Relaxed structures: P63/mmc NbSe2(0001) on Pca21 ZrO2(110)

11 cells of NbSe2(0001) on 3 of ZrO2(110), with [5-4-10] along [1-11]; the film is strained by +1.1% and −3.7% in the plane and +0.9% along its normal. The learned potential PET-MAD placed the film on the substrate, for up to three pairs of terminations. DFT then relaxed up to 6 Å on each side of the interface, with the rest of the substrate held and the rest of the film rigid, and the same atoms of each slab alone.

The interface (22 Nb, 120 O, 44 Se and 60 Zr atoms), relaxed in r2SCAN+rVV10:
246
Lattice="5.0854 7.3101 0 -10.1708 7.3101 0 0 0 43.2" pbc="T T F"
O -3.87 3.359 7.124
O 1.215 3.359 7.124
O -3.87 10.669 7.124
O -6.729 7.774 7.157
O -1.644 7.774 7.157
O 3.441 7.774 7.157
O -1.233 3.262 7.331
O -6.319 10.572 7.331
O -1.233 10.572 7.331
Zr -0.067 1.582 7.605
Zr -5.048 4.946 7.573
Zr 0.037 4.946 7.573
Zr -5.152 8.892 7.605
Zr -0.067 8.892 7.605
Zr -5.048 12.256 7.573
O -9.315 6.869 7.666
O -4.23 6.869 7.666
O 0.856 6.869 7.666
O -6.859 5.369 8.486
O -1.773 5.369 8.486
O 3.312 5.369 8.486
Zr -2.532 3.383 8.909
Zr -7.601 7.21 8.922
Zr -2.515 7.21 8.922
Zr 2.57 7.21 8.922
Zr -7.617 10.693 8.909
Zr -2.532 10.693 8.909
O -8.891 9.002 9.234
O -3.805 9.002 9.234
O 1.28 9.002 9.234
O -4.314 4.556 9.346
O 0.772 4.556 9.346
O -4.314 11.866 9.346
O -1.24 1.618 9.354
O -6.326 8.928 9.354
O -1.24 8.928 9.354
O -8.907 6.861 10.727
O -3.821 6.861 10.727
O 1.264 6.861 10.727
O -1.823 3.972 10.775
O -6.909 11.282 10.775
O -1.823 11.282 10.775
O -6.36 6.755 10.89
O -1.275 6.755 10.89
O 3.811 6.755 10.89
Zr 0.03 1.262 11.041
Zr -5.055 8.573 11.041
Zr 0.03 8.573 11.041
Zr -5.103 5.088 11.185
Zr -0.018 5.088 11.185
Zr -5.103 12.398 11.185
O 0.712 3.098 11.641
O -4.373 10.408 11.641
O 0.712 10.408 11.641
O -1.833 1.59 12.092
O -6.919 8.9 12.092
O -1.833 8.9 12.092
Zr -7.62 6.93 12.604
Zr -2.534 6.93 12.604
Zr 2.551 6.93 12.604
Zr -2.534 3.395 12.73
Zr -7.62 10.706 12.73
Zr -2.534 10.706 12.73
O -3.814 5.247 12.856
O 1.272 5.247 12.856
O -3.814 12.557 12.856
O -6.357 5.114 12.984
O -1.271 5.114 12.984
O -9.462 8.007 12.951
O -4.376 8.007 12.951
O 0.709 8.007 12.951
O -6.357 12.424 12.984
O -3.814 3.077 14.401
O 1.272 3.077 14.401
O -6.919 7.495 14.434
O -1.833 7.495 14.434
O 3.252 7.494 14.434
O -3.814 10.387 14.401
O -1.271 2.944 14.529
O -6.357 10.254 14.529
O -1.271 10.254 14.529
Zr -5.077 4.796 14.655
Zr 0.008 4.796 14.655
Zr -5.077 12.106 14.655
Zr 0.008 1.261 14.78
Zr -5.077 8.571 14.78
Zr 0.008 8.571 14.78
O -4.376 6.601 15.292
O 0.709 6.601 15.292
O -4.376 13.911 15.292
O -6.919 5.098 15.745
O -1.834 5.098 15.745
O 3.252 5.098 15.745
Zr -2.534 3.129 16.257
Zr -7.62 10.439 16.257
Zr -2.535 10.439 16.257
Zr -7.62 6.904 16.382
Zr -2.534 6.904 16.382
Zr 2.551 6.904 16.382
O -8.899 8.756 16.508
O -3.814 8.756 16.508
O 1.272 8.756 16.508
O -1.271 1.312 16.636
O -4.376 4.205 16.603
O 0.709 4.205 16.603
O -6.357 8.623 16.636
O -1.271 8.623 16.636
O -4.376 11.515 16.603
O -1.833 3.693 18.086
O -8.899 6.585 18.053
O -3.814 6.585 18.053
O 1.272 6.585 18.053
O -6.919 11.003 18.086
O -1.833 11.003 18.086
O -6.357 6.452 18.181
O -1.271 6.452 18.181
O 3.814 6.452 18.181
Zr 0.008 0.994 18.307
Zr -5.077 8.304 18.307
Zr 0.008 8.304 18.307
Zr -5.077 4.769 18.432
Zr 0.008 4.769 18.432
Zr -5.077 12.079 18.432
O 0.709 2.799 18.945
O -4.376 10.109 18.945
O 0.709 10.109 18.945
O -6.908 8.603 19.407
O -1.823 8.6 19.408
O 3.256 8.604 19.398
Zr -7.644 6.618 19.864
Zr -2.551 6.608 19.863
Zr 2.533 6.622 19.873
Zr -2.522 3.12 20.011
Zr -7.607 10.44 20.001
Zr -2.517 10.428 20.003
O -3.815 4.945 20.148
O 1.27 4.953 20.148
O -3.819 12.266 20.148
O -4.351 7.724 20.248
O -6.365 4.824 20.31
O -1.273 4.824 20.309
O -9.447 7.725 20.269
O 0.719 7.725 20.271
O -6.36 12.152 20.302
O -3.804 2.771 21.689
O 1.294 2.793 21.685
O -6.865 7.126 21.703
O -1.771 7.094 21.711
O 3.329 7.131 21.706
O -3.794 10.115 21.67
O -1.273 2.693 21.811
O -6.353 10.025 21.77
O -1.283 9.983 21.824
Zr 0.011 1.013 22.137
Zr -5.088 4.475 22.095
Zr 0.019 4.49 22.092
Zr -5.094 8.332 22.078
Zr -0.007 8.293 22.134
Zr -5.063 11.829 22.07
O -4.35 6.314 22.545
O 0.774 6.319 22.579
O -4.299 13.635 22.609
O -6.783 12.15 23.312
O -1.737 12.13 23.34
O -1.687 4.804 23.364
Zr -7.642 10.152 23.445
Zr -2.615 2.813 23.464
Zr -2.576 6.692 23.492
Zr 2.566 6.748 23.517
Zr -7.581 6.768 23.515
Zr -2.632 10.113 23.457
O -3.788 8.415 23.619
O 1.292 8.437 23.71
O -8.833 8.457 23.693
O -6.383 8.412 23.837
O -1.311 1.05 23.891
O -4.225 3.933 23.874
O 0.878 3.903 23.881
O -1.362 8.318 23.911
O -4.275 11.158 23.868
Se 0.435 1.271 26.448
Se -6.969 10.574 26.447
Se -0.932 11.231 26.424
Se -4.143 12.579 26.397
Se -2.751 2.607 26.517
Se 0.013 4.591 26.452
Se -3.221 5.933 26.454
Se 2.76 6.591 26.513
Se -6.5 7.23 26.507
Se -0.426 7.953 26.481
Se -3.652 9.246 26.485
Nb 1.184 3.017 28.145
Nb -5.254 5.639 28.127
Nb -5.641 9.094 28.114
Nb -2.983 11.089 28.139
Nb -6.055 12.335 28.105
Nb -1.446 1.075 28.172
Nb -1.914 4.433 28.154
Nb 0.681 6.366 28.157
Nb -8.52 7.07 28.162
Nb -2.36 7.692 28.156
Nb 0.302 9.742 28.155
Se -2.774 2.602 29.795
Se -3.249 5.916 29.788
Se 2.776 6.563 29.761
Se -6.467 7.273 29.764
Se -3.684 9.235 29.804
Se -6.943 10.586 29.77
Se -0.959 11.254 29.84
Se 0.474 1.272 29.896
Se 0.005 4.591 29.872
Se -0.452 7.946 29.871
Se -4.169 12.57 29.855
Se -0.914 2.763 32.868
Se -4.15 4.092 32.868
Se 1.86 4.757 32.868
Se -7.386 5.421 32.868
Se -1.376 6.086 32.868
Se 4.634 6.75 32.868
Se -4.612 7.415 32.868
Se 1.398 8.079 32.868
Se -7.848 8.744 32.868
Se -1.838 9.408 32.868
Se -5.075 10.738 32.868
Nb 1.074 2.968 34.532
Nb -2.162 4.297 34.532
Nb -5.398 5.626 34.532
Nb 0.612 6.291 34.532
Nb -8.634 6.955 34.532
Nb -2.624 7.62 34.532
Nb 3.386 8.284 34.532
Nb -5.86 8.949 34.532
Nb 0.15 9.614 34.532
Nb -3.086 10.943 34.532
Nb -6.322 12.272 34.532
Se -0.915 2.762 36.218
Se -4.151 4.091 36.218
Se 1.859 4.756 36.218
Se -7.387 5.42 36.218
Se -1.377 6.085 36.218
Se 4.633 6.749 36.218
Se -4.613 7.414 36.218
Se 1.397 8.079 36.218
Se -7.849 8.743 36.218
Se -1.839 9.408 36.218
Se -5.076 10.737 36.218

The strained slab of P63/mmc NbSe2(0001) alone (22 Nb and 44 Se atoms), relaxed in r2SCAN+rVV10:
66
Lattice="5.0854 7.3101 0 -10.1708 7.3101 0 0 0 23.04" pbc="T T F"
Se 0.462 1.272 6.697
Se -2.774 2.601 6.697
Se -0.001 4.595 6.697
Se -3.237 5.924 6.697
Se 2.773 6.589 6.697
Se -6.473 7.253 6.697
Se -0.463 7.918 6.697
Se -3.699 9.247 6.697
Se -6.935 10.576 6.697
Se -0.925 11.241 6.697
Se -4.161 12.57 6.697
Nb 1.247 3.058 8.383
Nb -1.989 4.388 8.383
Nb -5.225 5.717 8.383
Nb 0.785 6.381 8.383
Nb -8.461 7.046 8.383
Nb -2.451 7.71 8.383
Nb 3.559 8.375 8.383
Nb -5.687 9.04 8.383
Nb 0.323 9.704 8.383
Nb -2.913 11.033 8.383
Nb -6.15 12.362 8.383
Se 0.459 1.27 10.045
Se -2.777 2.599 10.045
Se -0.003 4.592 10.045
Se -3.239 5.921 10.045
Se 2.771 6.586 10.045
Se -6.475 7.251 10.045
Se -0.465 7.915 10.045
Se -3.701 9.244 10.045
Se -6.937 10.573 10.045
Se -0.927 11.238 10.045
Se -4.164 12.567 10.045
Se -0.767 2.785 12.993
Se -4.003 4.114 12.993
Se 2.007 4.779 12.993
Se -7.239 5.443 12.993
Se -1.229 6.108 12.993
Se -4.465 7.437 12.993
Se 1.545 8.101 12.993
Se -7.702 8.766 12.993
Se -1.692 9.431 12.993
Se -4.928 10.76 12.993
Se -5.39 14.082 12.993
Nb 1.221 2.99 14.657
Nb -2.015 4.319 14.657
Nb -5.251 5.648 14.657
Nb 0.759 6.313 14.657
Nb -8.487 6.977 14.657
Nb -2.477 7.642 14.657
Nb 3.533 8.306 14.657
Nb -5.713 8.971 14.657
Nb 0.297 9.636 14.657
Nb -2.94 10.965 14.657
Nb -6.176 12.294 14.657
Se -0.768 2.784 16.343
Se -4.004 4.113 16.343
Se 2.006 4.778 16.343
Se -7.24 5.442 16.343
Se -1.23 6.107 16.343
Se -4.467 7.436 16.343
Se 1.543 8.101 16.343
Se -7.703 8.765 16.343
Se -1.693 9.43 16.343
Se -4.929 10.759 16.343
Se -5.391 14.082 16.343

The interface (22 Nb, 120 O, 44 Se and 60 Zr atoms), relaxed in r2SCAN+rVV10:
246
Lattice="5.0854 7.3101 0 -10.1708 7.3101 0 0 0 43.2" pbc="T T F"
O -7.349 5.507 6.694
O -2.263 5.507 6.694
O 2.822 5.507 6.694
Zr -2.732 3.627 7.461
Zr 2.353 3.627 7.461
Zr -2.732 10.938 7.461
O -1.233 1.583 7.564
Zr -7.548 7.285 7.625
Zr -2.463 7.285 7.625
Zr 2.623 7.285 7.625
O -6.318 8.893 7.564
O -1.233 8.893 7.564
O -8.799 8.977 7.582
O -3.714 8.977 7.582
O 1.371 8.977 7.582
O -4.513 4.38 7.725
O 0.573 4.38 7.725
O -4.513 11.69 7.725
O -8.927 6.842 9.082
O -3.842 6.842 9.082
O 1.244 6.842 9.082
Zr 0.017 1.344 9.199
O -1.921 4.057 9.165
Zr -5.069 8.654 9.199
Zr 0.017 8.654 9.199
O -7.006 11.367 9.165
O -1.921 11.367 9.165
O -6.351 6.774 9.257
O -1.265 6.774 9.257
O 3.82 6.774 9.257
Zr -5.078 5.056 9.52
Zr 0.008 5.056 9.52
Zr -5.078 12.366 9.52
O 0.665 3.089 10.043
O -4.421 10.399 10.043
O 0.665 10.399 10.043
O -1.873 1.618 10.409
O -6.958 8.928 10.409
O -1.873 8.928 10.409
Zr -7.651 6.98 10.997
Zr -2.566 6.98 10.997
Zr 2.52 6.98 10.997
Zr -2.551 3.383 11.126
Zr -7.636 10.694 11.126
Zr -2.551 10.694 11.126
O -3.811 5.254 11.234
O 1.275 5.254 11.234
O -3.811 12.564 11.234
O -6.359 5.104 11.349
O -1.274 5.104 11.349
O -9.469 8.011 11.303
O -4.384 8.011 11.303
O 0.701 8.011 11.303
O -6.359 12.414 11.349
O -3.814 3.077 12.765
O 1.272 3.077 12.765
O -6.919 7.495 12.798
O -1.833 7.495 12.798
O 3.252 7.494 12.798
O -3.814 10.387 12.765
O -1.271 2.944 12.893
O -6.357 10.254 12.893
O -1.271 10.254 12.893
Zr -5.077 4.796 13.02
Zr 0.008 4.796 13.02
Zr -5.077 12.106 13.02
Zr 0.008 1.261 13.144
Zr -5.077 8.571 13.144
Zr 0.008 8.571 13.144
O -4.376 6.601 13.657
O 0.709 6.601 13.657
O -4.376 13.911 13.657
O -6.919 5.098 14.109
O -1.834 5.098 14.109
O 3.252 5.098 14.109
Zr -2.534 3.129 14.621
Zr -7.62 10.439 14.621
Zr -2.535 10.439 14.621
Zr -7.62 6.904 14.746
Zr -2.534 6.904 14.746
Zr 2.551 6.904 14.746
O -8.899 8.756 14.872
O -3.814 8.756 14.872
O 1.272 8.756 14.872
O -1.271 1.312 15
O -4.376 4.205 14.967
O 0.709 4.205 14.967
O -6.357 8.623 15
O -1.271 8.623 15
O -4.376 11.515 14.967
O -8.899 6.585 16.417
O -3.814 6.585 16.417
O 1.272 6.585 16.417
O -1.833 3.693 16.45
O -6.357 6.452 16.545
O -1.271 6.452 16.545
O 3.814 6.452 16.545
O -6.919 11.003 16.45
O -1.833 11.003 16.45
Zr 0.008 0.994 16.672
Zr -5.077 8.304 16.672
Zr 0.008 8.304 16.672
Zr -5.077 4.769 16.797
Zr 0.008 4.769 16.797
Zr -5.077 12.079 16.797
O 0.709 2.799 17.309
O -4.376 10.109 17.309
O 0.709 10.109 17.309
O -6.919 8.607 17.761
O -1.833 8.607 17.761
O 3.252 8.607 17.761
Zr -7.62 6.637 18.273
Zr -2.534 6.637 18.273
Zr 2.551 6.637 18.273
Zr -2.534 3.102 18.398
Zr -7.62 10.412 18.398
Zr -2.534 10.412 18.398
O -3.814 4.954 18.524
O 1.271 4.954 18.524
O -3.814 12.264 18.524
O -9.462 7.713 18.619
O -4.376 7.713 18.619
O 0.709 7.713 18.619
O -6.357 4.821 18.652
O -1.271 4.821 18.652
O -6.357 12.131 18.652
O -3.813 2.783 20.059
O 1.27 2.783 20.059
O -6.929 7.196 20.108
O -1.853 7.203 20.114
O 3.237 7.202 20.107
O -3.812 10.087 20.069
O -1.268 2.647 20.194
O -6.349 9.946 20.184
O -1.265 9.949 20.186
Zr -5.087 4.503 20.295
Zr -0.003 4.507 20.297
Zr -5.089 11.813 20.294
Zr -0.019 0.94 20.417
Zr -5.09 8.24 20.431
Zr -0.011 8.245 20.428
O -4.426 6.285 21.009
O 0.661 6.286 21
O -4.431 13.594 21
O 3.207 4.801 21.337
O -1.87 4.815 21.356
O -1.882 12.1 21.354
Zr -2.532 2.857 21.935
Zr -2.525 10.144 21.926
Zr -7.612 10.161 21.916
O -4.43 3.861 22.236
O 0.671 3.876 22.247
Zr -7.615 6.546 22.157
Zr 2.557 6.548 22.162
Zr -2.526 6.551 22.19
O -8.891 8.432 22.152
O -3.804 8.421 22.185
O 1.288 8.426 22.161
O -1.295 1.051 22.329
O -6.377 8.357 22.335
O -1.281 8.356 22.339
O -4.436 11.165 22.255
O -1.913 3.576 23.681
O -1.923 10.819 23.7
O -6.998 10.853 23.677
Zr 0.074 0.592 23.77
O -6.297 6.203 23.771
O -1.199 6.246 23.83
O 3.902 6.212 23.767
O -3.812 6.254 23.826
O 1.294 6.273 23.811
Zr -5.037 7.875 23.809
Zr 0.088 7.91 23.812
O -3.794 13.593 23.8
Zr -5.226 4.322 23.967
Zr -0.114 4.363 23.977
Zr -5.21 11.634 23.976
O 0.309 2.413 24.602
O 0.429 9.729 24.599
O -4.755 9.691 24.654
Se -2.199 2.625 26.855
Se -2.639 5.93 26.891
Se 3.346 6.638 26.913
Se -5.845 7.285 26.921
Se -3.114 9.316 26.931
Se -3.604 12.605 26.858
Se -5.417 4.006 26.968
Se 0.574 4.62 26.971
Se 0.122 7.92 26.96
Se -9.136 8.6 26.988
Se -6.347 10.605 26.971
Nb -0.283 2.796 28.615
Nb -3.376 4.105 28.608
Nb 2.655 4.895 28.618
Nb -6.772 5.512 28.591
Nb -0.749 6.159 28.63
Nb -3.79 7.501 28.582
Nb 2.141 8.238 28.612
Nb -7.151 8.784 28.607
Nb -1.148 9.482 28.606
Nb -4.34 10.878 28.627
Nb -4.841 14.081 28.627
Se -5.422 3.989 30.237
Se 0.6 4.624 30.233
Se -5.846 7.271 30.235
Se -2.665 5.94 30.311
Se 3.355 6.642 30.313
Se 0.135 7.955 30.256
Se -9.124 8.623 30.279
Se -3.117 9.293 30.288
Se -6.343 10.59 30.275
Se -3.572 12.626 30.337
Se -2.196 2.634 30.356
Se -1.001 1.083 33.307
Se 1.773 3.076 33.307
Se -1.463 4.405 33.307
Se -4.699 5.734 33.307
Se 1.311 6.399 33.307
Se -7.936 7.064 33.307
Se -1.925 7.728 33.307
Se -5.162 9.057 33.307
Se 0.848 9.722 33.307
Se -2.388 11.051 33.307
Se -5.624 12.38 33.307
Nb -0.215 2.871 34.971
Nb -3.451 4.2 34.971
Nb 2.559 4.865 34.971
Nb -6.688 5.529 34.971
Nb -0.678 6.194 34.971
Nb -3.914 7.523 34.971
Nb 2.096 8.188 34.971
Nb -7.15 8.852 34.971
Nb -1.14 9.517 34.971
Nb -4.376 10.846 34.971
Nb -4.838 14.169 34.971
Se -1 1.083 36.657
Se 1.774 3.077 36.657
Se -1.462 4.406 36.657
Se -4.698 5.735 36.657
Se 1.312 6.4 36.657
Se -7.934 7.064 36.657
Se -1.924 7.729 36.657
Se -5.161 9.058 36.657
Se 0.849 9.723 36.657
Se -2.387 11.052 36.657
Se -5.623 12.381 36.657
